Relaxed structures from a DFT study of these cases:
- solid Ga(C7H9N)Cl3 (C7H9N has SMILES Cc1cncc(C)c1); molecular crystal, 2 formula units per primitive cell
- gaseous Ga(C7H9N)Cl3 (C7H9N has SMILES Cc1cncc(C)c1); 2 formula units per primitive cell

They can include metastable forms, forms that only their symmetry keeps from distorting, and reference structures, such as a clean host or a free molecule. Many lattices were held, and may come from another functional.

The crystal (Ga(C7H9N)Cl3), relaxed in rev-vdW-DF2 with the lattice free:
{"group": "P-1", "cell": {"a": 6.944, "b": 9.157, "c": 9.495, "alpha": 88.32, "beta": 71.56, "gamma": 70.38}, "sites": [["C", "2i", 0.0115, 0.7754, 0.8096], ["C", "2i", 0.0426, 0.6181, 0.7888], ["C", "2i", 0.0818, 0.4211, 0.2849], ["C", "2i", 0.2082, 0.4972, 0.8399], ["C", "2i", 0.2291, 0.3068, 0.3365], ["C", "2i", 0.247, 0.1524, 0.3127], ["C", "2i", 0.3659, 0.3426, 0.4155], ["Cl", "2i", 0.1643, 0.1051, 0.7753], ["Cl", "2i", 0.239, 0.7893, 0.412], ["Cl", "2i", 0.4065, 0.7822, 0.0128], ["Ga", "2i", 0.1532, 0.8929, 0.2205], ["H", "2i", 0.0629, 0.5436, 0.3024], ["H", "2i", 0.1018, 0.815, 0.8665], ["H", "2i", 0.1534, 0.4001, 0.8826], ["H", "2i", 0.2489, 0.5466, 0.9262], ["H", "2i", 0.3248, 0.4688, 0.4351], ["H", "2i", 0.3462, 0.2906, 0.523], ["H", "2i", 0.3561, 0.0572, 0.3524], ["H", "2i", 0.3595, 0.4463, 0.746], ["H", "2i", 0.4614, 0.7084, 0.6509], ["N", "2i", 0.1295, 0.1138, 0.2413]]}

A free molecule (7 C, 3 Cl, 1 Ga, 9 H and 1 N atoms), relaxed in rev-vdW-DF2:
21
pbc="F F F"
H 1.974 -1.236 1.166
H -1.069 -0.995 -1.886
H -0.799 2.062 0.896
H 2.041 -2.538 -1.351
H 0.962 -3.404 -0.242
H 0.378 -2.925 -1.853
H 0.819 2.062 2.686
H 2.386 1.368 2.205
H 1.304 0.45 3.267
Cl -1.326 2.78 -2.925
Cl -3.635 0.006 -2.39
Cl -3.395 2.72 0.08
C 1.136 -0.722 0.683
C -0.533 -0.609 -1.016
C -0.38 1.113 0.552
C 0.531 -1.301 -0.437
C 0.69 0.498 1.2
N -0.968 0.565 -0.527
C 0.998 -2.611 -1.004
C 1.33 1.132 2.403
Ga -2.442 1.585 -1.504

A free molecule (7 C, 3 Cl, 1 Ga, 9 H and 1 N atoms), relaxed in rev-vdW-DF2:
21
pbc="F F F"
H 0.222 2.594 -0.075
H -1.382 -1.019 1.661
H 1.083 -1.33 -1.654
H -1.992 1.101 2.641
H -0.668 2.29 2.599
H -2.052 2.472 1.506
H 1.06 2.078 -2.668
H 2.034 0.59 -2.762
H 2.485 1.889 -1.632
Cl -0.1 -3.883 -1.951
Cl 1.511 -3.75 1.316
Cl -2.131 -3.634 1.106
C 0.119 1.504 -0.05
C -0.776 -0.477 0.931
C 0.613 -0.653 -0.937
C -0.673 0.914 0.941
C 0.779 0.73 -1.009
N -0.146 -1.23 0.012
C -1.387 1.733 1.978
C 1.635 1.349 -2.077
Ga -0.232 -3.267 0.125
